Relaxed structures from a DFT study of O on Te's site in free-standing monolayer 2H-WTe2

They can include metastable forms and reference structures, such as a clean host or a free molecule. Learned potentials proposed many of the starting structures, and made any amorphous part.

A slab (OTe71W36, charge -2), relaxed in HSE06:
108
Lattice="21.1208 0 0 -10.5604 18.2912 0 0 0 20" pbc="T T F"
Te 0.006 2.037 7.869
Te 0.001 8.12 8.431
Te -5.289 17.281 8.431
Te 5.295 17.284 8.432
Te 7.04 2.038 8.491
Te 10.563 2.039 8.495
Te 14.085 2.039 8.488
Te 3.5 2.089 8.465
Te 17.627 2.094 8.468
Te -1.798 5.032 8.472
Te 1.798 5.035 8.465
Te 5.308 5.097 8.453
Te 8.805 5.082 8.531
Te 12.319 5.082 8.532
Te 15.815 5.099 8.453
Te -3.522 8.128 8.488
Te 3.525 8.126 8.491
Te 7.044 8.133 8.531
Te 10.562 8.131 8.51
Te 14.081 8.135 8.531
Te -5.282 11.177 8.495
Te -1.76 11.172 8.507
Te 1.764 11.173 8.505
Te 5.287 11.177 8.495
Te 8.8 11.176 8.532
Te 12.325 11.176 8.532
Te -7.043 14.226 8.488
Te -3.525 14.23 8.507
Te 0.003 14.228 8.477
Te 3.53 14.23 8.507
Te 7.048 14.227 8.488
Te 10.563 14.195 8.453
Te -8.862 17.266 8.472
Te -1.762 17.281 8.505
Te 1.768 17.282 8.506
Te 8.867 17.266 8.469
W 0.002 0.451 10.089
W -1.371 2.826 10.089
W 1.39 2.835 10.091
W 3.52 0.004 10.206
W 17.61 0.006 10.205
W 0.003 6.095 10.206
W 10.562 0.021 10.293
W 8.806 3.026 10.303
W 12.319 3.024 10.303
W 5.306 3.118 10.268
W 15.812 3.122 10.269
W 3.594 6.085 10.268
W 7.017 6.084 10.307
W 10.561 6.117 10.319
W 14.107 6.085 10.308
W 17.525 6.092 10.269
W -1.73 9.109 10.274
W 1.733 9.111 10.274
W 8.818 9.136 10.319
W 12.306 9.137 10.319
W -5.258 9.164 10.304
W 5.263 9.162 10.303
W -7.013 12.205 10.304
W -3.535 12.185 10.293
W 0.003 12.212 10.286
W 3.539 12.185 10.293
W 7.018 12.206 10.304
W 10.563 12.222 10.308
W -1.743 15.236 10.286
W 1.748 15.236 10.286
W 8.849 15.18 10.269
W 12.278 15.179 10.269
W -5.298 15.287 10.274
W 5.303 15.287 10.274
W -3.564 18.285 10.274
W 3.57 18.288 10.274
O 0.009 2.039 11.445
Te 3.358 2.076 11.93
Te 17.768 2.081 11.926
Te -1.716 4.918 11.924
Te 1.717 4.92 11.93
Te -8.92 17.395 11.924
Te 8.926 17.395 11.925
Te 7.001 2.026 12.075
Te 10.562 2.027 12.108
Te 14.123 2.026 12.078
Te 5.269 5.075 12.117
Te 8.793 5.07 12.092
Te 12.33 5.07 12.092
Te 15.853 5.077 12.118
Te -3.492 8.101 12.079
Te 0.002 8.052 12.068
Te 3.495 8.099 12.075
Te 7.027 8.129 12.092
Te 10.562 8.13 12.131
Te 14.097 8.13 12.092
Te -5.272 11.183 12.109
Te -1.752 11.157 12.064
Te 1.757 11.157 12.065
Te 5.276 11.183 12.108
Te 8.795 11.192 12.092
Te 12.33 11.192 12.092
Te -3.535 14.244 12.063
Te 0.003 14.228 12.096
Te 3.54 14.245 12.063
Te 10.563 14.238 12.118
Te -7.05 14.265 12.079
Te 7.056 14.266 12.079
Te -5.347 17.315 12.068
Te -1.78 17.283 12.065
Te 1.786 17.284 12.063
Te 5.354 17.318 12.067

A slab (OTe71W36, charge -2), relaxed in HSE06:
108
Lattice="21.1208 0 0 -10.5604 18.2912 0 0 0 20" pbc="T T F"
Te -0.001 2.055 7.981
Te 3.5 2.063 8.344
Te 17.621 2.064 8.344
Te -1.774 5.079 8.33
Te 1.774 5.078 8.331
Te 7.038 2.037 8.38
Te 10.56 2.036 8.405
Te 14.082 2.037 8.379
Te 5.284 5.087 8.388
Te 8.805 5.079 8.422
Te 12.315 5.079 8.422
Te 15.836 5.087 8.388
Te -3.52 8.131 8.371
Te 0 8.14 8.358
Te 3.521 8.131 8.371
Te 7.043 8.135 8.423
Te 10.56 8.131 8.401
Te 14.077 8.135 8.422
Te -5.288 11.178 8.415
Te -1.759 11.18 8.404
Te 1.76 11.18 8.405
Te 5.288 11.178 8.415
Te 8.801 11.177 8.42
Te 12.32 11.176 8.42
Te -7.041 14.224 8.364
Te -3.523 14.234 8.407
Te 0 14.233 8.38
Te 3.523 14.234 8.407
Te 7.042 14.226 8.366
Te 10.561 14.204 8.363
Te -8.836 17.263 8.361
Te -5.28 17.277 8.36
Te -1.761 17.282 8.402
Te 1.761 17.282 8.402
Te 5.28 17.277 8.36
Te 8.835 17.263 8.359
W -0.002 0.268 10.024
W -1.558 2.967 10.024
W 1.557 2.965 10.024
W 3.502 0.019 10.115
W 17.618 0.019 10.115
W 0 6.082 10.112
W 7.019 0.015 10.174
W 10.56 0.011 10.192
W 14.102 0.015 10.174
W 5.267 3.046 10.162
W 8.786 3.029 10.197
W 12.335 3.029 10.197
W 15.853 3.046 10.161
W -3.506 6.098 10.157
W 3.506 6.099 10.157
W 7.032 6.091 10.196
W 10.56 6.12 10.209
W 14.089 6.091 10.196
W -5.25 9.13 10.195
W -1.764 9.118 10.172
W 1.764 9.118 10.172
W 5.25 9.13 10.196
W 8.822 9.14 10.209
W 12.299 9.139 10.208
W -7.044 12.231 10.196
W -3.523 12.197 10.191
W 0 12.22 10.187
W 3.523 12.198 10.191
W 7.045 12.231 10.196
W 10.56 12.216 10.196
W -1.741 15.244 10.187
W 1.742 15.244 10.188
W 8.814 15.208 10.159
W 12.309 15.204 10.158
W -5.316 15.257 10.173
W 5.316 15.257 10.173
O -0.001 2.063 11.001
Te 3.377 2.057 11.877
Te 17.743 2.058 11.876
Te -1.708 4.975 11.883
Te 1.708 4.975 11.882
Te 0 8.078 11.946
Te -5.333 17.307 11.947
Te 5.333 17.308 11.947
Te -8.892 17.369 11.853
Te 8.891 17.37 11.856
Te 6.997 2.03 11.979
Te 10.56 2.031 11.989
Te 14.123 2.031 11.979
Te 5.245 5.068 11.96
Te 8.792 5.072 11.983
Te 12.328 5.072 11.983
Te 15.875 5.068 11.96
Te -3.494 8.096 11.982
Te 3.494 8.096 11.982
Te 7.03 8.128 11.982
Te 10.56 8.131 12.019
Te 14.091 8.128 11.981
Te -5.283 11.18 11.976
Te -1.755 11.162 11.963
Te 1.755 11.163 11.963
Te 5.283 11.18 11.976
Te 8.8 11.192 11.984
Te 12.321 11.192 11.984
Te -3.535 14.246 11.961
Te 0 14.231 11.996
Te 3.536 14.246 11.962
Te 10.561 14.25 11.984
Te -7.058 14.262 11.99
Te 7.059 14.264 11.989
Te -1.778 17.285 11.969
Te 1.777 17.286 11.969

A slab (OTe71W36), relaxed in rev-vdW-DF2:
108
Lattice="21.2486 0 0 -10.6243 18.4018 0 0 0 20" pbc="T T F"
Te -0.001 2.043 7.973
Te 3.527 2.065 8.317
Te 17.721 2.064 8.318
Te -1.782 5.088 8.317
Te 1.782 5.088 8.317
Te 5.321 5.116 8.343
Te 15.928 5.116 8.346
Te -0.001 8.178 8.326
Te 10.624 14.302 8.346
Te -8.879 17.381 8.318
Te -5.312 17.379 8.327
Te 5.312 17.379 8.329
Te 8.878 17.38 8.319
Te 7.078 2.049 8.368
Te 10.625 2.049 8.376
Te 14.171 2.048 8.369
Te 8.856 5.113 8.388
Te 12.394 5.113 8.389
Te -3.543 8.171 8.369
Te 3.543 8.172 8.367
Te 7.085 8.179 8.389
Te 10.624 8.178 8.386
Te 14.163 8.179 8.389
Te -5.317 11.242 8.377
Te -1.773 11.243 8.374
Te 1.773 11.243 8.375
Te 5.317 11.243 8.376
Te 8.854 11.243 8.389
Te 12.394 11.243 8.39
Te -7.09 14.314 8.368
Te -3.545 14.311 8.375
Te 0 14.312 8.366
Te 3.545 14.312 8.376
Te 7.089 14.315 8.37
Te -1.772 17.382 8.375
Te 1.772 17.382 8.376
W -0.001 0.217 10.034
W -1.582 2.957 10.034
W 1.581 2.957 10.033
W 3.525 0.009 10.116
W 17.724 0.009 10.119
W -0.001 6.115 10.116
W 10.624 0.009 10.189
W 5.282 3.085 10.158
W 8.848 3.061 10.193
W 12.401 3.061 10.194
W 15.966 3.083 10.16
W 3.543 6.099 10.157
W 7.067 6.124 10.192
W 10.624 6.139 10.205
W 14.181 6.125 10.194
W 17.707 6.098 10.159
W -5.305 9.198 10.194
W -1.755 9.178 10.172
W 1.754 9.177 10.172
W 5.303 9.199 10.193
W 8.858 9.198 10.205
W 12.39 9.197 10.206
W -7.081 12.276 10.194
W -3.549 12.263 10.189
W -0.001 12.271 10.185
W 3.549 12.263 10.189
W 7.081 12.275 10.195
W 10.624 12.286 10.194
W -1.768 15.333 10.185
W 1.768 15.333 10.186
W -5.325 15.36 10.173
W 5.324 15.36 10.174
W 8.883 15.352 10.161
W 12.365 15.351 10.16
W -3.57 18.399 10.172
W 3.569 18.399 10.174
O -0.001 2.045 11.012
Te 3.407 2.059 11.907
Te 17.842 2.059 11.91
Te -1.715 4.987 11.908
Te 1.717 4.988 11.906
Te -8.933 17.489 11.908
Te 8.933 17.488 11.91
Te 7.038 2.044 11.984
Te 10.624 2.044 12.011
Te 14.21 2.044 11.987
Te 5.285 5.096 12
Te 8.843 5.105 12.009
Te 12.405 5.106 12.01
Te 15.963 5.096 12.001
Te -3.519 8.14 11.985
Te 0 8.121 11.979
Te 3.519 8.139 11.984
Te 7.072 8.172 12.008
Te 10.624 8.178 12.027
Te 14.176 8.172 12.01
Te -5.312 11.245 12.011
Te -1.769 11.227 11.991
Te 1.768 11.227 11.99
Te 5.311 11.245 12.011
Te 8.853 11.257 12.01
Te 12.395 11.257 12.01
Te -3.556 14.323 11.991
Te -0.001 14.312 12.005
Te 3.555 14.322 11.992
Te 10.624 14.343 12.001
Te -7.105 14.351 11.986
Te 7.105 14.35 11.987
Te -5.362 17.408 11.98
Te -1.788 17.386 11.991
Te 1.786 17.386 11.992
Te 5.361 17.408 11.982

A slab (OTe71W36, charge -1, net moment 1 μB), relaxed in r2SCAN+rVV10:
108
Lattice="21.2283 0 0 -10.6142 18.3843 0 0 0 20" pbc="T T F"
Te 0 2.051 7.982
Te 3.521 2.07 8.339
Te 17.707 2.069 8.338
Te -1.781 5.09 8.337
Te 1.782 5.091 8.338
Te -8.874 17.364 8.344
Te 8.873 17.363 8.343
Te 10.614 2.05 8.404
Te 7.071 2.051 8.393
Te 14.157 2.051 8.393
Te 5.316 5.115 8.377
Te 8.848 5.11 8.418
Te 12.381 5.11 8.418
Te 15.914 5.114 8.378
Te -3.539 8.169 8.39
Te 0 8.177 8.356
Te 3.539 8.169 8.39
Te 7.079 8.174 8.418
Te 10.614 8.173 8.414
Te 14.15 8.175 8.418
Te -5.311 11.236 8.407
Te -1.771 11.237 8.403
Te 1.77 11.237 8.402
Te 5.311 11.235 8.408
Te 8.845 11.235 8.418
Te 12.383 11.235 8.418
Te -7.081 14.303 8.389
Te -3.541 14.303 8.402
Te 0 14.304 8.392
Te 3.54 14.302 8.402
Te 7.081 14.303 8.389
Te 10.614 14.287 8.369
Te -5.309 17.366 8.356
Te -1.771 17.37 8.403
Te 1.77 17.37 8.403
Te 5.308 17.366 8.356
W -0.001 0.236 10.03
W -1.575 2.96 10.03
W 1.574 2.96 10.03
W 3.516 0.018 10.12
W 17.711 0.018 10.12
W 0 6.11 10.119
W 7.048 0.005 10.18
W 10.614 0.012 10.198
W 14.18 0.005 10.18
W 5.277 3.078 10.166
W 8.839 3.058 10.202
W 12.39 3.058 10.202
W 15.952 3.076 10.165
W 3.534 6.105 10.164
W 7.063 6.122 10.202
W 10.614 6.138 10.215
W 14.165 6.122 10.202
W 17.696 6.104 10.164
W -5.294 9.189 10.202
W -1.759 9.172 10.179
W 1.759 9.172 10.179
W 5.294 9.189 10.202
W 8.852 9.191 10.214
W 12.377 9.191 10.214
W -7.075 12.273 10.202
W -3.544 12.258 10.197
W 0 12.267 10.193
W 3.543 12.258 10.197
W 7.076 12.273 10.202
W 10.614 12.278 10.202
W -5.323 15.345 10.18
W -1.765 15.322 10.194
W 1.765 15.322 10.193
W 5.323 15.345 10.179
W 8.872 15.328 10.164
W 12.355 15.328 10.164
O 0 2.051 11.001
Te 3.394 2.063 11.892
Te 17.834 2.062 11.892
Te -1.712 4.984 11.891
Te 1.713 4.985 11.89
Te -8.931 17.475 11.885
Te 8.93 17.475 11.884
Te 7.03 2.045 11.976
Te 10.614 2.044 12
Te 14.198 2.045 11.975
Te 5.276 5.093 11.982
Te 8.835 5.102 11.998
Te 12.394 5.102 11.998
Te 15.953 5.093 11.981
Te -3.514 8.135 11.977
Te 0 8.116 11.962
Te 3.514 8.136 11.977
Te 7.065 8.167 11.998
Te 10.614 8.173 12.018
Te 14.163 8.168 11.998
Te -5.307 11.238 11.996
Te -1.766 11.22 11.979
Te 1.766 11.22 11.979
Te 5.307 11.238 11.996
Te 8.845 11.25 11.997
Te 12.384 11.25 11.997
Te -7.098 14.341 11.977
Te -3.553 14.315 11.979
Te 0 14.303 11.995
Te 3.553 14.315 11.979
Te 7.098 14.341 11.977
Te 10.614 14.332 11.989
Te -5.362 17.397 11.963
Te -1.787 17.374 11.979
Te 1.787 17.374 11.979
Te 5.361 17.396 11.963

A slab (OTe71W36, charge -1, net moment 1 μB), relaxed in rev-vdW-DF2:
108
Lattice="21.2486 0 0 -10.6243 18.4018 0 0 0 20" pbc="T T F"
Te 0 2.05 7.969
Te 3.527 2.071 8.321
Te 17.721 2.071 8.321
Te -1.784 5.095 8.32
Te 1.784 5.095 8.32
Te 0 8.184 8.336
Te -8.881 17.38 8.325
Te -5.312 17.382 8.337
Te 5.312 17.382 8.337
Te 8.88 17.38 8.325
Te 7.079 2.052 8.368
Te 10.624 2.053 8.386
Te 14.17 2.052 8.368
Te 5.32 5.119 8.358
Te 8.856 5.115 8.397
Te 12.392 5.115 8.397
Te 15.928 5.119 8.358
Te -3.543 8.177 8.366
Te 3.543 8.177 8.366
Te 7.085 8.183 8.397
Te 10.624 8.182 8.391
Te 14.164 8.183 8.397
Te -5.317 11.246 8.388
Te -1.772 11.247 8.381
Te 1.772 11.247 8.381
Te 5.317 11.246 8.388
Te 8.854 11.246 8.397
Te 12.395 11.246 8.397
Te -7.088 14.316 8.365
Te -3.544 14.316 8.382
Te 0 14.317 8.37
Te 3.544 14.316 8.382
Te 7.088 14.317 8.365
Te 10.624 14.303 8.353
Te -1.772 17.386 8.382
Te 1.772 17.386 8.382
W 0 0.231 10.032
W -1.578 2.962 10.031
W 1.578 2.962 10.031
W 3.522 0.016 10.117
W 17.726 0.016 10.118
W 0 6.115 10.117
W 7.057 0.008 10.176
W 10.624 0.01 10.193
W 14.191 0.008 10.176
W 5.289 3.078 10.162
W 8.842 3.06 10.198
W 12.406 3.06 10.198
W 15.961 3.078 10.163
W 3.537 6.115 10.161
W 7.07 6.13 10.198
W 10.624 6.146 10.21
W 14.178 6.129 10.198
W 17.712 6.115 10.161
W -5.297 9.195 10.198
W -1.763 9.179 10.175
W 1.763 9.179 10.175
W 5.297 9.195 10.198
W 8.861 9.2 10.21
W 12.387 9.2 10.21
W -7.083 12.289 10.198
W -3.546 12.269 10.193
W 0 12.279 10.188
W 3.545 12.269 10.193
W 7.083 12.289 10.198
W 10.624 12.288 10.198
W -1.765 15.336 10.189
W 1.765 15.336 10.189
W 8.874 15.344 10.162
W 12.374 15.344 10.162
W -5.331 15.357 10.175
W 5.331 15.357 10.175
O 0 2.051 11.011
Te 3.404 2.065 11.905
Te 17.845 2.064 11.906
Te -1.717 4.992 11.905
Te 1.717 4.992 11.905
Te -8.936 17.489 11.901
Te 8.936 17.489 11.901
Te 7.038 2.047 11.993
Te 10.624 2.047 12.01
Te 14.21 2.047 11.993
Te 5.283 5.098 11.994
Te 8.844 5.107 12.01
Te 12.405 5.107 12.01
Te 15.966 5.098 11.994
Te -3.518 8.144 11.993
Te 0 8.124 11.974
Te 3.518 8.144 11.993
Te 7.072 8.177 12.01
Te 10.624 8.182 12.031
Te 14.177 8.177 12.01
Te -5.312 11.249 12.007
Te -1.767 11.23 11.991
Te 1.767 11.23 11.991
Te 5.312 11.249 12.006
Te 8.853 11.261 12.01
Te 12.396 11.261 12.01
Te -3.556 14.328 11.991
Te 0 14.316 12.008
Te 3.556 14.328 11.991
Te 10.624 14.347 11.999
Te -7.104 14.354 11.994
Te 7.104 14.354 11.994
Te -5.364 17.412 11.975
Te -1.788 17.39 11.991
Te 1.788 17.39 11.992
Te 5.364 17.412 11.975

A slab (OTe71W36, charge -2), relaxed in rev-vdW-DF2:
108
Lattice="21.2486 0 0 -10.6243 18.4018 0 0 0 20" pbc="T T F"
Te -0.001 2.046 7.854
Te 3.513 2.098 8.447
Te 17.733 2.098 8.445
Te -1.804 5.061 8.447
Te 1.802 5.061 8.448
Te 5.331 5.122 8.438
Te 15.916 5.122 8.437
Te -0.001 8.164 8.418
Te 10.623 14.289 8.437
Te -8.916 17.376 8.448
Te -5.327 17.386 8.418
Te 5.324 17.386 8.417
Te 8.913 17.375 8.447
Te 7.077 2.048 8.469
Te 10.623 2.049 8.478
Te 14.17 2.048 8.468
Te 8.853 5.11 8.51
Te 12.393 5.111 8.509
Te -3.543 8.172 8.468
Te 3.541 8.172 8.469
Te 7.082 8.179 8.51
Te 10.623 8.178 8.49
Te 14.165 8.179 8.509
Te -5.318 11.243 8.478
Te -1.774 11.238 8.485
Te 1.771 11.238 8.485
Te 5.315 11.242 8.478
Te 8.851 11.244 8.51
Te 12.395 11.244 8.51
Te -7.09 14.314 8.468
Te -3.55 14.314 8.486
Te -0.001 14.312 8.459
Te 3.548 14.314 8.485
Te 7.087 14.313 8.468
Te -1.778 17.384 8.485
Te 1.775 17.384 8.485
W -0.002 0.434 10.096
W -1.399 2.851 10.096
W 1.396 2.851 10.097
W 3.529 0.006 10.208
W 17.717 0.006 10.207
W -0.001 6.122 10.208
W 10.623 0.014 10.292
W 8.85 3.042 10.303
W 12.396 3.042 10.302
W 5.333 3.124 10.27
W 15.913 3.124 10.269
W 3.602 6.124 10.27
W 7.056 6.118 10.307
W 10.623 6.149 10.317
W 14.191 6.119 10.306
W 17.645 6.125 10.27
W -5.291 9.211 10.302
W -1.747 9.165 10.274
W 1.745 9.165 10.275
W 5.289 9.211 10.303
W 8.866 9.192 10.317
W 12.381 9.192 10.317
W -7.063 12.282 10.303
W -3.556 12.26 10.293
W -0.001 12.282 10.286
W 3.553 12.26 10.293
W 7.061 12.281 10.303
W 10.623 12.297 10.307
W -1.76 15.328 10.285
W 1.757 15.327 10.285
W 8.891 15.284 10.27
W 12.356 15.284 10.27
W -5.333 15.374 10.274
W 5.33 15.373 10.274
W -3.586 18.397 10.274
W 3.584 18.397 10.274
O -0.002 2.047 11.46
Te 3.372 2.086 11.956
Te 17.873 2.085 11.955
Te -1.724 4.946 11.955
Te 1.722 4.947 11.956
Te -8.976 17.503 11.954
Te 8.972 17.502 11.954
Te 7.04 2.035 12.099
Te 10.623 2.038 12.123
Te 14.207 2.035 12.098
Te 5.294 5.101 12.133
Te 8.843 5.099 12.11
Te 12.404 5.099 12.11
Te 15.953 5.101 12.132
Te -3.514 8.146 12.099
Te -0.001 8.098 12.085
Te 3.512 8.146 12.099
Te 7.067 8.175 12.111
Te 10.624 8.178 12.146
Te 14.18 8.175 12.11
Te -5.308 11.248 12.124
Te -1.766 11.223 12.084
Te 1.764 11.223 12.085
Te 5.306 11.248 12.124
Te 8.847 11.259 12.11
Te 12.4 11.259 12.11
Te -3.559 14.328 12.084
Te -0.001 14.312 12.112
Te 3.557 14.328 12.084
Te 10.623 14.331 12.133
Te -7.097 14.352 12.1
Te 7.095 14.352 12.099
Te -5.384 17.42 12.084
Te -1.794 17.385 12.084
Te 1.792 17.385 12.084
Te 5.381 17.419 12.084
